Relaxed surfaces of Ta5N6 (P6322)

Miller indices refer to the conventional cell with roughly a = 5.2 Å, c = 10.4 Å. A slab's termination, or an adsorbate's site, needn't be the most stable one. Unless it was free, the lattice is the bulk crystal's, which may come from another functional.

A (11-20) slab (48 N and 40 Ta atoms), relaxed in r2SCAN:
88
Lattice="8.9708 0 0 0 10.4115 0 0 0 26.1821" pbc="T T F"
Ta 0 5.206 7.681
Ta 6.01 5.073 7.753
Ta 2.961 5.339 7.753
N 1.505 3.859 8.309
N 4.384 3.892 8.336
N 4.587 6.519 8.336
N 7.466 6.553 8.309
N 7.529 3.836 8.403
N 1.441 6.576 8.403
Ta 3.039 2.668 9.381
Ta 8.959 2.697 9.357
Ta 0.012 7.715 9.357
Ta 5.932 7.744 9.381
N 1.495 1.312 9.866
N 7.476 9.1 9.866
N 4.466 1.328 10.018
N 4.505 9.083 10.018
N 7.534 1.376 10.051
Ta 4.485 5.206 10.148
N 1.437 9.035 10.051
Ta 1.536 5.202 10.171
Ta 7.435 5.209 10.171
Ta 6.006 0.076 10.747
Ta 2.965 10.336 10.747
Ta 0 0 10.828
N 0.003 3.883 10.968
N 2.984 3.904 11.003
N 5.973 3.878 11.035
N 2.998 6.533 11.035
N 5.987 6.508 11.003
N 8.968 6.529 10.968
Ta 4.476 2.562 11.749
Ta 4.495 7.85 11.749
Ta 7.448 2.572 11.797
Ta 1.523 7.839 11.797
N 3.02 1.349 12.6
N 5.965 1.276 12.574
N 8.951 1.329 12.613
N 0.02 9.083 12.613
N 3.006 9.136 12.574
N 5.95 9.063 12.6
Ta 0 5.206 12.722
Ta 2.974 5.225 12.785
Ta 5.997 5.186 12.785
Ta 1.511 0.019 13.397
Ta 7.46 10.392 13.397
Ta 4.485 0 13.461
N 1.48 3.93 13.608
N 4.465 3.877 13.569
N 7.506 3.857 13.582
N 4.505 6.535 13.569
N 7.491 6.481 13.608
N 1.465 6.554 13.582
Ta 2.962 2.633 14.385
Ta 8.962 2.644 14.433
Ta 0.009 7.768 14.433
Ta 6.009 7.778 14.385
N 1.488 1.328 15.147
N 7.483 9.084 15.147
N 4.488 1.323 15.214
N 7.469 1.302 15.179
N 1.501 9.11 15.179
N 4.482 9.088 15.214
Ta 1.52 5.13 15.435
Ta 4.485 5.206 15.354
Ta 7.45 5.282 15.435
Ta 0 0 16.034
Ta 6.022 0.003 16.011
Ta 2.949 10.408 16.011
N 3.049 3.83 16.131
N 5.922 6.582 16.131
N 8.952 3.877 16.164
N 0.019 6.534 16.164
N 5.98 3.894 16.316
N 2.99 6.517 16.316
Ta 4.474 2.509 16.825
Ta 7.524 2.538 16.801
Ta 1.447 7.873 16.801
Ta 4.497 7.902 16.825
N 8.869 1.314 17.846
N 3.044 1.37 17.78
N 5.927 9.041 17.78
N 0.101 9.098 17.846
N 5.99 1.347 17.873
N 2.98 9.064 17.873
Ta 1.525 0.133 18.429
Ta 7.446 10.279 18.429
Ta 4.485 0 18.501

A (11-20) slab with H added as an adsorbate (1 H, 48 N and 40 Ta atoms), relaxed in r2SCAN with the first 44 atoms held:
89
Lattice="8.9708 0 0 0 10.4115 0 0 0 26.1821" pbc="T T F"
Ta 0 5.206 6.431
Ta 6.01 5.073 6.503
Ta 2.961 5.339 6.503
N 1.505 3.859 7.059
N 4.384 3.892 7.086
N 4.587 6.519 7.086
N 7.466 6.553 7.059
N 7.529 3.836 7.153
N 1.441 6.576 7.153
Ta 3.039 2.668 8.131
Ta 8.959 2.697 8.107
Ta 0.012 7.715 8.107
Ta 5.932 7.744 8.131
N 1.495 1.312 8.616
N 7.476 9.1 8.616
N 4.466 1.328 8.768
N 7.534 1.376 8.801
N 1.437 9.035 8.801
N 4.505 9.083 8.768
Ta 1.536 5.202 8.921
Ta 4.485 5.206 8.898
Ta 7.435 5.209 8.921
Ta 6.006 0.076 9.497
Ta 2.965 10.336 9.497
Ta 0 0 9.578
N 0.003 3.883 9.718
N 8.968 6.529 9.718
N 2.984 3.904 9.753
N 5.973 3.878 9.785
N 2.998 6.533 9.785
N 5.987 6.508 9.753
Ta 4.476 2.562 10.499
Ta 7.448 2.572 10.547
Ta 1.523 7.839 10.547
Ta 4.495 7.85 10.499
N 3.02 1.349 11.35
N 5.965 1.276 11.324
N 3.006 9.136 11.324
N 5.95 9.063 11.35
N 8.951 1.329 11.363
N 0.02 9.083 11.363
Ta 0 5.206 11.472
Ta 2.974 5.225 11.535
Ta 5.997 5.186 11.535
Ta 1.51 0.018 12.153
Ta 4.487 10.406 12.211
Ta 7.459 10.391 12.151
N 4.468 3.879 12.317
N 7.504 3.858 12.331
N 4.506 6.535 12.318
N 1.463 6.556 12.333
N 1.477 3.93 12.35
N 7.49 6.477 12.362
Ta 2.955 2.644 13.123
Ta 6 7.784 13.147
Ta 8.965 2.643 13.171
Ta 0.004 7.771 13.177
N 1.493 1.331 13.898
N 7.467 1.314 13.93
N 1.504 9.117 13.936
N 7.48 9.075 13.904
N 4.473 1.337 13.966
N 4.468 9.101 13.963
Ta 4.485 5.207 14.106
Ta 1.518 5.126 14.186
Ta 7.444 5.275 14.185
Ta 2.948 0.007 14.779
Ta 6.017 0.005 14.751
Ta 8.967 10.408 14.779
N 3.057 3.822 14.866
N 8.946 3.862 14.914
N 0.008 6.524 14.924
N 5.943 6.563 14.911
N 5.985 3.883 15.061
N 2.99 6.515 15.071
Ta 1.423 7.858 15.537
Ta 4.524 7.881 15.549
Ta 4.477 2.493 15.594
Ta 7.517 2.528 15.557
N 3.016 1.385 16.486
N 2.984 9.069 16.548
N 5.894 9.06 16.533
N 5.982 1.348 16.631
N 8.886 1.292 16.589
N 0.133 9.105 16.595
Ta 1.546 0.132 17.226
Ta 7.43 10.283 17.175
Ta 4.471 0.036 17.299
H 2.998 0.098 18.622

A (11-20) slab with N added as an adsorbate (49 N and 40 Ta atoms), relaxed in r2SCAN with the first 44 atoms held:
89
Lattice="8.9708 0 0 0 10.4115 0 0 0 26.1821" pbc="T T F"
Ta 0 5.206 6.431
Ta 6.01 5.073 6.503
Ta 2.961 5.339 6.503
N 1.505 3.859 7.059
N 4.384 3.892 7.086
N 4.587 6.519 7.086
N 7.466 6.553 7.059
N 7.529 3.836 7.153
N 1.441 6.576 7.153
Ta 3.039 2.668 8.131
Ta 8.959 2.697 8.107
Ta 0.012 7.715 8.107
Ta 5.932 7.744 8.131
N 1.495 1.312 8.616
N 7.476 9.1 8.616
N 4.466 1.328 8.768
N 7.534 1.376 8.801
N 1.437 9.035 8.801
N 4.505 9.083 8.768
Ta 1.536 5.202 8.921
Ta 4.485 5.206 8.898
Ta 7.435 5.209 8.921
Ta 6.006 0.076 9.497
Ta 2.965 10.336 9.497
Ta 0 0 9.578
N 0.003 3.883 9.718
N 8.968 6.529 9.718
N 2.984 3.904 9.753
N 5.973 3.878 9.785
N 2.998 6.533 9.785
N 5.987 6.508 9.753
Ta 4.476 2.562 10.499
Ta 7.448 2.572 10.547
Ta 1.523 7.839 10.547
Ta 4.495 7.85 10.499
N 3.02 1.349 11.35
N 5.965 1.276 11.324
N 3.006 9.136 11.324
N 5.95 9.063 11.35
N 8.951 1.329 11.363
N 0.02 9.083 11.363
Ta 0 5.206 11.472
Ta 2.974 5.225 11.535
Ta 5.997 5.186 11.535
Ta 1.513 0.014 12.163
Ta 4.486 10.41 12.211
Ta 7.46 10.395 12.16
N 4.466 3.878 12.316
N 7.502 3.858 12.334
N 4.504 6.532 12.317
N 1.468 6.556 12.334
N 1.48 3.938 12.35
N 7.492 6.479 12.36
Ta 0.017 2.636 13.128
Ta 2.945 2.626 13.111
Ta 6.008 7.773 13.124
Ta 0.001 7.768 13.158
N 1.485 1.33 13.914
N 7.494 1.325 13.943
N 4.482 9.081 13.937
N 7.49 9.08 13.9
N 4.475 1.334 13.955
N 1.485 9.095 13.954
Ta 4.487 5.197 14.106
Ta 1.526 5.143 14.184
Ta 7.444 5.269 14.182
Ta 6.017 0.004 14.733
Ta 8.965 0.002 14.819
Ta 2.963 10.4 14.785
N 3.033 3.824 14.892
N 8.948 3.853 14.902
N 0.03 6.545 14.909
N 5.919 6.577 14.87
N 5.981 3.879 15.07
N 2.986 6.519 15.07
Ta 4.44 2.508 15.559
Ta 7.547 2.53 15.564
Ta 1.444 7.886 15.578
Ta 4.494 7.917 15.56
N 5.948 9.062 16.421
N 3.071 1.34 16.536
N 5.971 1.326 16.473
N 8.831 1.315 16.644
N 3.006 9.049 16.623
N 0.131 9.108 16.63
Ta 1.532 0.145 17.179
Ta 7.331 10.273 17.318
Ta 4.585 10.375 17.392
N 5.989 10.368 18.72
